Relaxed crystal structures

HfTi5C3 (C2/m), relaxed in r2SCAN:
{"group": "C2/m", "cell": {"a": 9.7, "b": 7.073, "c": 7.972, "beta": 115.6}, "sites": [["Hf", "4i", 0.1036, 0, 0.3045], ["Ti", "4g", 0, 0.3003, 0], ["Ti", "4i", 0.2352, 0, 0.0311], ["Ti", "4i", 0.4311, 0, 0.6339], ["Ti", "8j", 0.166, 0.2005, 0.6708], ["C", "2a", 0, 0, 0], ["C", "2c", 0, 0, 0.5], ["C", "4i", 0.3339, 0, 0.8343], ["C", "4i", 0.3416, 0, 0.3322]]}

Sc2HfC2 (P-3m1), relaxed in r2SCAN:
{"group": "P-3m1", "cell": {"a": 3.31, "c": 8.257}, "sites": [["Hf", "1a", 0, 0, 0], ["Sc", "2d", "1/3", "2/3", 0.3083], ["C", "2d", "2/3", "1/3", 0.1655]]}

Sc6Hf3C6Sb2 (P-31m), relaxed in r2SCAN:
{"group": "P-31m", "cell": {"a": 5.794, "c": 9.745}, "sites": [["Hf", "1a", 0, 0, 0], ["Hf", "2c", "1/3", "2/3", 0], ["Sc", "6k", 0.3409, 0, 0.2583], ["C", "6k", 0.6676, 0, 0.14], ["Sb", "2d", "1/3", "2/3", 0.5]]}

Sc6Hf3Ge2C6 (C2/m), relaxed in r2SCAN:
{"group": "C2/m", "cell": {"a": 5.754, "b": 9.913, "c": 9.521, "beta": 90.29}, "sites": [["Hf", "2a", 0, 0, 0], ["Hf", "4g", 0, 0.3332, 0], ["Sc", "4i", 0.3436, 0, 0.2632], ["Sc", "8j", 0.832, 0.1717, 0.2701], ["C", "4i", 0.6713, 0, 0.1423], ["C", "8j", 0.166, 0.1671, 0.1435], ["Ge", "4h", 0, 0.3594, 0.5]]}

Sc4Hf4SnC6 (P2/m), relaxed in r2SCAN:
{"group": "P2/m", "cell": {"a": 5.739, "b": 3.314, "c": 12.698, "beta": 98.34}, "sites": [["C", "1a", 0, 0, 0], ["C", "1e", 0.5, 0.5, 0], ["Hf", "2m", 0.3672, 0, 0.105], ["Hf", "2n", 0.8662, 0.5, 0.1034], ["C", "2m", 0.7334, 0, 0.2152], ["C", "2n", 0.2384, 0.5, 0.2172], ["Sc", "2m", 0.0931, 0, 0.3066], ["Sc", "2n", 0.604, 0.5, 0.306], ["Sn", "1f", 0, 0.5, 0.5]]}

Sc4Hf4SnC6 (P2/m), relaxed in PBEsol:
{"group": "P2/m", "cell": {"a": 5.687, "b": 3.287, "c": 12.577, "beta": 97.94}, "sites": [["C", "1a", 0, 0, 0], ["C", "1e", 0.5, 0.5, 0], ["Hf", "2m", 0.3657, 0, 0.1052], ["Hf", "2n", 0.8648, 0.5, 0.104], ["C", "2m", 0.73, 0, 0.2158], ["C", "2n", 0.2353, 0.5, 0.2171], ["Sc", "2m", 0.0897, 0, 0.3073], ["Sc", "2n", 0.5988, 0.5, 0.3078], ["Sn", "1f", 0, 0.5, 0.5]]}

Sc4Hf4C6Bi (P2/m), relaxed in r2SCAN:
{"group": "P2/m", "cell": {"a": 5.75, "b": 3.338, "c": 12.683, "beta": 98.93}, "sites": [["C", "1a", 0, 0, 0], ["C", "1e", 0.5, 0.5, 0], ["Hf", "2m", 0.3692, 0, 0.1045], ["Hf", "2n", 0.8688, 0.5, 0.1034], ["C", "2m", 0.7389, 0, 0.2161], ["C", "2n", 0.2421, 0.5, 0.2179], ["Sc", "2m", 0.1009, 0, 0.3056], ["Sc", "2n", 0.6084, 0.5, 0.3045], ["Bi", "1f", 0, 0.5, 0.5]]}

Sc6Hf4C8Te (P2/m), relaxed in r2SCAN:
{"group": "P2/m", "cell": {"a": 5.756, "b": 3.35, "c": 15.184, "beta": 97.34}, "sites": [["Hf", "1a", 0, 0, 0], ["Hf", "1e", 0.5, 0.5, 0], ["C", "2m", 0.6926, 0, 0.0883], ["C", "2n", 0.2001, 0.5, 0.0889], ["Hf", "2m", 0.3929, 0, 0.1744], ["Sc", "2n", 0.8917, 0.5, 0.1747], ["C", "2m", 0.0983, 0, 0.2731], ["C", "2n", 0.5876, 0.5, 0.272], ["Sc", "2m", 0.7866, 0, 0.3411], ["Sc", "2n", 0.2768, 0.5, 0.3414], ["Te", "1f", 0, 0.5, 0.5]]}

Sc6Hf4C8Bi (P2/m), relaxed in r2SCAN:
{"group": "P2/m", "cell": {"a": 5.751, "b": 3.329, "c": 15.503, "beta": 97.39}, "sites": [["Hf", "1a", 0, 0, 0], ["Hf", "1e", 0.5, 0.5, 0], ["C", "2m", 0.6929, 0, 0.0864], ["C", "2n", 0.1999, 0.5, 0.087], ["Hf", "2m", 0.3933, 0, 0.1721], ["Sc", "2n", 0.8929, 0.5, 0.1719], ["C", "2m", 0.0995, 0, 0.2673], ["C", "2n", 0.5873, 0.5, 0.2663], ["Sc", "2m", 0.7884, 0, 0.3348], ["Sc", "2n", 0.2778, 0.5, 0.3366], ["Bi", "1f", 0, 0.5, 0.5]]}

Sc6Hf4C8Sb (P2/m), relaxed in r2SCAN:
{"group": "P2/m", "cell": {"a": 5.749, "b": 3.325, "c": 15.323, "beta": 97.37}, "sites": [["Hf", "1a", 0, 0, 0], ["Hf", "1e", 0.5, 0.5, 0], ["C", "2m", 0.6929, 0, 0.0872], ["C", "2n", 0.1999, 0.5, 0.0879], ["Hf", "2m", 0.3933, 0, 0.1744], ["Sc", "2n", 0.8927, 0.5, 0.174], ["C", "2m", 0.099, 0, 0.2698], ["C", "2n", 0.587, 0.5, 0.2693], ["Sc", "2m", 0.7891, 0, 0.3394], ["Sc", "2n", 0.2763, 0.5, 0.3403], ["Sb", "1f", 0, 0.5, 0.5]]}

Lu4Sc2Hf4C8Bi (P2/m), relaxed in r2SCAN:
{"group": "P2/m", "cell": {"a": 5.815, "b": 3.377, "c": 15.801, "beta": 98.4}, "sites": [["Hf", "1a", 0, 0, 0], ["Hf", "1e", 0.5, 0.5, 0], ["C", "2m", 0.6966, 0, 0.0843], ["C", "2n", 0.2037, 0.5, 0.0849], ["Hf", "2m", 0.4003, 0, 0.1682], ["Sc", "2n", 0.9004, 0.5, 0.1682], ["C", "2m", 0.1127, 0, 0.2622], ["C", "2n", 0.5975, 0.5, 0.2588], ["Lu", "2m", 0.8022, 0, 0.3333], ["Lu", "2n", 0.2987, 0.5, 0.3373], ["Bi", "1f", 0, 0.5, 0.5]]}

Sc6Hf4C8Bi (P21/m), relaxed in r2SCAN:
{"group": "P2_1/m", "cell": {"a": 5.748, "b": 6.64, "c": 15.388, "beta": 97.38}, "sites": [["Sc", "2e", 0.0451, 0.25, 0.6583], ["Sc", "2e", 0.2263, 0.25, 0.1743], ["Sc", "2e", 0.774, 0.25, 0.8255], ["Sc", "2e", 0.9437, 0.25, 0.3404], ["Sc", "4f", 0.447, 0.0007, 0.3381], ["Hf", "2a", 0, 0, 0], ["Hf", "2e", 0.5, 0.25, 0.9997], ["Hf", "4f", 0.2744, 0.5007, 0.826], ["C", "2e", 0.1395, 0.25, 0.9126], ["C", "2e", 0.4034, 0.25, 0.7321], ["C", "2e", 0.5938, 0.25, 0.2621], ["C", "2e", 0.8605, 0.25, 0.0873], ["C", "4f", 0.0854, 0.001, 0.2707], ["C", "4f", 0.3659, 0.5008, 0.0865], ["Bi", "2e", 0.6631, 0.25, 0.4989]]}

Sc6Hf4C8Bi (P2/m), relaxed in r2SCAN:
{"group": "P2/m", "cell": {"a": 5.761, "b": 3.327, "c": 29.194, "beta": 94.02}, "sites": [["C", "1a", 0, 0, 0], ["C", "1e", 0.5, 0.5, 0], ["Hf", "2m", 0.3502, 0, 0.0453], ["Hf", "2n", 0.8493, 0.5, 0.0466], ["C", "2m", 0.7024, 0, 0.0924], ["C", "2n", 0.197, 0.5, 0.0906], ["Sc", "2m", 0.0651, 0, 0.1333], ["Sc", "2n", 0.5325, 0.5, 0.1367], ["C", "2m", 0.3936, 0, 0.1858], ["Sc", "2m", 0.7222, 0, 0.2355], ["Sc", "2n", 0.2551, 0.5, 0.2325], ["C", "2m", 0.085, 0, 0.2789], ["C", "2n", 0.5913, 0.5, 0.2802], ["Hf", "2m", 0.4352, 0, 0.323], ["Hf", "2n", 0.9384, 0.5, 0.3218], ["C", "2m", 0.7872, 0, 0.3723], ["C", "2n", 0.288, 0.5, 0.372], ["Sc", "2m", 0.1334, 0, 0.4098], ["Sc", "2n", 0.6352, 0.5, 0.4099], ["Bi", "1f", 0, 0.5, 0.5], ["Bi", "1g", 0.5, 0, 0.5]]}

Sc4Hf2C5 (P2/m), relaxed in r2SCAN:
{"group": "P2/m", "cell": {"a": 5.728, "b": 3.305, "c": 8.137, "beta": 89.84}, "sites": [["Hf", "1a", 0, 0, 0], ["Hf", "1e", 0.5, 0.5, 0], ["C", "2m", 0.662, 0, 0.1667], ["C", "2n", 0.1675, 0.5, 0.1607], ["Sc", "2m", 0.3143, 0, 0.3156], ["Sc", "2n", 0.8465, 0.5, 0.3279], ["C", "1c", 0, 0, 0.5]]}

Sc6Hf4C8Bi (R-3m), relaxed in r2SCAN:
{"group": "R-3m", "cell": {"a": 3.338, "c": 88.22}, "sites": [["Bi", "3a", 0, 0, 0], ["Sc", "6c", 0, 0, 0.363], ["C", "6c", 0, 0, 0.2913], ["Hf", "6c", 0, 0, 0.0584], ["C", "6c", 0, 0, 0.4058], ["Hf", "6c", 0, 0, 0.2447], ["C", "6c", 0, 0, 0.1026], ["Sc", "6c", 0, 0, 0.4516], ["C", "6c", 0, 0, 0.1983], ["Sc", "6c", 0, 0, 0.1464]]}
